Relaxed structures: I41/amd YSi2(103) on Fm-3m CaO(100)

3 cells of YSi2(103) on 10 of CaO(100), with [3-1-1] along [010]; the film is strained by +3.3% and −0.2% in the plane and −1.4% along its normal. The learned potential PET-MAD placed the film on the substrate, for up to three pairs of terminations. DFT then relaxed up to 6 Å on each side of the interface, with the rest of the substrate held and the rest of the film rigid, and the same atoms of each slab alone.

The interface (80 Ca, 80 O, 48 Si and 24 Y atoms), relaxed in r2SCAN+rVV10:
232
Lattice="-6.7783 6.7783 0 -10.1675 -6.7783 0 0 0 43.2" pbc="T T F"
Ca -8.472 -5.087 6.501
O -10.168 -3.392 6.532
O -6.779 -3.392 6.532
Ca -11.861 -1.698 6.501
Ca -8.472 -1.698 6.501
Ca -5.083 -1.698 6.501
O -13.557 -0.003 6.532
O -10.168 -0.003 6.532
O -6.779 -0.003 6.532
O -3.39 -0.003 6.532
Ca -11.861 1.692 6.501
Ca -8.472 1.692 6.501
Ca -5.083 1.692 6.501
Ca -1.694 1.692 6.501
O -10.168 3.386 6.532
O -6.779 3.386 6.532
O -3.39 3.386 6.532
Ca -8.472 5.081 6.501
Ca -5.083 5.081 6.501
O -6.779 6.775 6.532
O -8.474 -5.084 8.877
Ca -10.167 -3.39 8.867
Ca -6.778 -3.39 8.867
O -11.863 -1.695 8.877
O -8.474 -1.695 8.877
O -5.085 -1.695 8.877
Ca -13.556 -0.001 8.867
Ca -10.167 -0.001 8.867
Ca -6.778 -0.001 8.867
Ca -3.389 -0.001 8.867
O -11.863 1.694 8.877
O -8.474 1.694 8.877
O -5.085 1.694 8.877
O -1.695 1.694 8.877
Ca -10.167 3.388 8.867
Ca -6.778 3.388 8.867
Ca -3.389 3.388 8.867
O -8.474 5.084 8.877
O -5.085 5.084 8.877
Ca -6.778 6.777 8.867
Ca -8.473 -5.084 11.259
O -10.168 -3.389 11.259
O -6.778 -3.389 11.259
Ca -11.862 -1.695 11.259
Ca -8.473 -1.695 11.259
Ca -5.084 -1.695 11.259
O -13.557 0 11.259
O -10.168 0 11.259
O -6.778 0 11.259
O -3.389 0 11.259
O 0 0 11.259
Ca -11.862 1.695 11.259
Ca -8.473 1.695 11.259
Ca -5.084 1.695 11.259
Ca -1.695 1.695 11.259
O -10.168 3.389 11.259
O -6.778 3.389 11.259
O -3.389 3.389 11.259
Ca -8.473 5.084 11.259
Ca -5.084 5.084 11.259
O -8.473 -5.084 13.655
Ca -10.168 -3.389 13.655
Ca -6.778 -3.389 13.655
O -11.862 -1.695 13.655
O -8.473 -1.695 13.655
O -5.084 -1.695 13.655
Ca -13.557 0 13.655
Ca -10.168 0 13.655
Ca -6.778 0 13.655
Ca -3.389 0 13.655
Ca 0 0 13.655
O -11.862 1.695 13.655
O -8.473 1.695 13.655
O -5.084 1.695 13.655
O -1.695 1.695 13.655
Ca -10.168 3.389 13.655
Ca -6.778 3.389 13.655
Ca -3.389 3.389 13.655
O -8.473 5.084 13.655
O -5.084 5.084 13.655
Ca -8.473 -5.084 16.052
O -10.168 -3.389 16.052
O -6.778 -3.389 16.052
Ca -11.862 -1.695 16.052
Ca -8.473 -1.695 16.052
Ca -5.084 -1.695 16.052
O -13.557 0 16.052
O -10.168 0 16.052
O -6.778 0 16.052
O -3.389 0 16.052
O 0 0 16.052
Ca -11.862 1.695 16.052
Ca -8.473 1.695 16.052
Ca -5.084 1.695 16.052
Ca -1.695 1.695 16.052
O -10.168 3.389 16.052
O -6.778 3.389 16.052
O -3.389 3.389 16.052
Ca -8.473 5.084 16.052
Ca -5.084 5.084 16.052
O -8.473 -5.084 18.448
Ca -10.168 -3.389 18.448
Ca -6.778 -3.389 18.448
O -11.862 -1.695 18.448
O -8.473 -1.695 18.448
O -5.084 -1.695 18.448
Ca -13.557 0 18.448
Ca -10.168 0 18.448
Ca -6.778 0 18.448
Ca -3.389 0 18.448
Ca 0 0 18.448
O -11.862 1.695 18.448
O -8.473 1.695 18.448
O -5.084 1.695 18.448
O -1.695 1.695 18.448
Ca -10.168 3.389 18.448
Ca -6.778 3.389 18.448
Ca -3.389 3.389 18.448
O -8.473 5.084 18.448
O -5.084 5.084 18.448
Ca -11.842 -5.093 20.845
Ca -8.466 -5.095 20.81
Ca -15.241 -1.697 20.813
Ca -8.474 -1.659 20.834
Ca -5.086 -1.719 20.84
O -13.542 -0.01 20.81
O -0.017 -0.001 20.826
Ca -11.872 1.696 20.829
Ca -8.494 1.719 20.813
Ca -5.067 1.714 20.824
O -10.192 3.4 20.824
O -6.742 3.36 20.832
Ca -8.459 5.058 20.82
O -10.15 -3.362 20.851
O -6.806 -3.33 20.869
Ca -11.866 -1.685 20.851
O -10.159 -0.016 20.86
O -6.746 0.002 20.866
O -3.409 0.018 20.874
O -3.377 3.339 20.887
O -8.479 -5.101 23.04
O -8.45 1.729 23.048
O -15.223 -1.709 23.062
O -11.913 1.713 23.094
O -8.492 5.039 23.079
Ca -10.127 -3.338 23.193
O -11.828 -1.756 23.181
Ca -16.835 -0.103 23.241
Ca -3.317 -0.136 23.208
Ca -6.821 0.157 23.183
O -11.784 -5.149 23.276
Ca -6.806 -3.492 23.285
Ca -13.59 -3.28 23.311
O -5.096 -1.722 23.271
Ca -13.563 0.005 23.253
Ca -10.261 0.092 23.308
Ca -10.125 3.299 23.294
Ca -6.822 3.445 23.288
O -8.464 -1.446 23.568
O -5.028 1.695 23.612
Si -5.248 -1.555 25.108
Si -1.714 1.39 25.078
Si -8.833 -4.036 25.678
Y -8.175 -1.223 25.868
Y -4.806 1.432 25.898
Si -9.935 1.962 26.17
Si -13.374 -0.285 26.318
Si -6.628 4.181 26.268
Y -11.623 -2.897 26.477
Si -14.496 -2.368 26.744
Si -11.025 -0.049 26.724
Si -7.638 2.033 26.694
Y -2.72 -1.794 26.91
Y -12.86 2.646 27.033
Y -16.267 0.347 27.113
Si -2.225 1.145 27.548
Si -5.599 -1.159 27.596
Si -9 -3.391 27.851
Si -10.143 -1.389 28.478
Si -6.785 0.733 28.461
Si -3.443 3.022 28.464
Si -4.642 -2.581 29.206
Si -1.316 -0.293 29.211
Y -9.688 1.511 29.221
Si -8.025 -4.92 29.308
Y -13.096 -0.777 29.278
Y -6.305 3.727 29.254
Si -12.58 2.277 29.939
Si -9.197 4.531 29.887
Y -10.945 -4.118 30.033
Y -7.504 -1.864 30.002
Si -16.056 -0.017 29.978
Y -4.153 0.391 29.971
Si -10.422 -1.156 30.764
Si -7.033 1.104 30.764
Si -3.644 3.363 30.764
Si -15.02 -1.529 31.465
Si -11.631 0.73 31.465
Si -8.242 2.99 31.465
Y -14.544 1.469 32.198
Y -11.155 3.728 32.198
Y -7.765 5.988 32.198
Si -9.461 -2.676 32.254
Si -6.072 -0.417 32.254
Si -2.683 1.843 32.254
Si -10.658 -4.562 32.954
Si -7.269 -2.302 32.954
Y -12.344 -1.935 32.985
Si -3.88 -0.043 32.954
Y -8.955 0.325 32.985
Y -5.566 2.584 32.985
Si -15.256 -1.196 33.73
Si -11.867 1.064 33.73
Si -8.478 3.323 33.73
Si -9.711 -6.055 34.464
Si -6.322 -3.796 34.464
Si -2.933 -1.536 34.464
Y -9.212 -3.091 35.299
Y -5.823 -0.831 35.299
Y -2.434 1.428 35.299
Si -10.929 -0.367 35.363
Si -7.54 1.892 35.363
Si -4.151 4.151 35.363
Y -13.874 0.425 35.871
Y -10.485 2.684 35.871
Y -7.095 4.944 35.871
Si -12.104 -2.284 36.149
Si -8.714 -0.024 36.149
Si -5.325 2.235 36.149
Si -9.904 -5.785 36.719
Si -6.515 -3.525 36.719
Si -3.126 -1.266 36.719

The strained slab of I41/amd YSi2(103) alone (48 Si and 24 Y atoms), relaxed in r2SCAN+rVV10:
72
Lattice="-6.7783 6.7783 0 -10.1675 -6.7783 0 0 0 25.6" pbc="T T F"
Si -8.796 -3.604 7.201
Si -5.406 -1.344 7.201
Si -2.017 0.915 7.201
Si -13.375 -0.259 7.771
Si -9.986 2 7.771
Si -6.597 4.259 7.771
Y -11.604 -2.998 8.069
Y -8.215 -0.739 8.069
Y -4.826 1.52 8.069
Si -14.509 -2.243 8.447
Si -11.12 0.016 8.447
Si -7.731 2.276 8.447
Y -9.494 -6.284 8.658
Y -6.105 -4.025 8.658
Y -2.716 -1.765 8.658
Si -8.99 -3.297 9.45
Si -5.601 -1.038 9.45
Si -2.212 1.221 9.45
Si -10.239 -1.372 10.169
Si -6.849 0.888 10.169
Si -3.46 3.147 10.169
Si -8.035 -4.827 10.944
Si -4.646 -2.568 10.944
Y -13.109 -0.683 10.933
Si -1.257 -0.308 10.944
Y -9.72 1.576 10.933
Y -6.331 3.835 10.933
Si -15.996 0.051 11.635
Si -12.607 2.311 11.635
Si -9.218 4.57 11.635
Y -10.917 -4.073 11.721
Y -7.528 -1.813 11.721
Y -4.139 0.446 11.721
Si -10.413 -1.114 12.467
Si -7.024 1.146 12.467
Si -3.635 3.405 12.467
Si -15.011 -1.487 13.168
Si -11.622 0.772 13.168
Si -8.233 3.032 13.168
Y -14.534 1.511 13.901
Y -11.145 3.77 13.901
Y -7.756 6.03 13.901
Si -9.452 -2.634 13.957
Si -6.063 -0.375 13.957
Si -2.674 1.885 13.957
Si -10.649 -4.52 14.657
Si -7.26 -2.26 14.657
Y -12.335 -1.893 14.688
Si -3.871 -0.001 14.657
Y -8.946 0.367 14.688
Y -5.557 2.626 14.688
Si -15.247 -1.154 15.432
Si -11.858 1.106 15.432
Si -8.468 3.365 15.432
Si -9.702 -6.013 16.167
Si -6.313 -3.754 16.167
Si -2.924 -1.494 16.167
Y -9.203 -3.049 17.001
Y -5.814 -0.789 17.001
Y -2.425 1.47 17.001
Si -14.309 -2.585 17.066
Si -10.92 -0.325 17.066
Si -7.531 1.934 17.066
Y -13.864 0.467 17.573
Y -10.475 2.726 17.573
Y -7.086 4.986 17.573
Si -12.094 -2.242 17.851
Si -8.705 0.018 17.851
Si -5.316 2.277 17.851
Si -9.895 -5.743 18.422
Si -6.506 -3.483 18.422
Si -3.117 -1.224 18.422
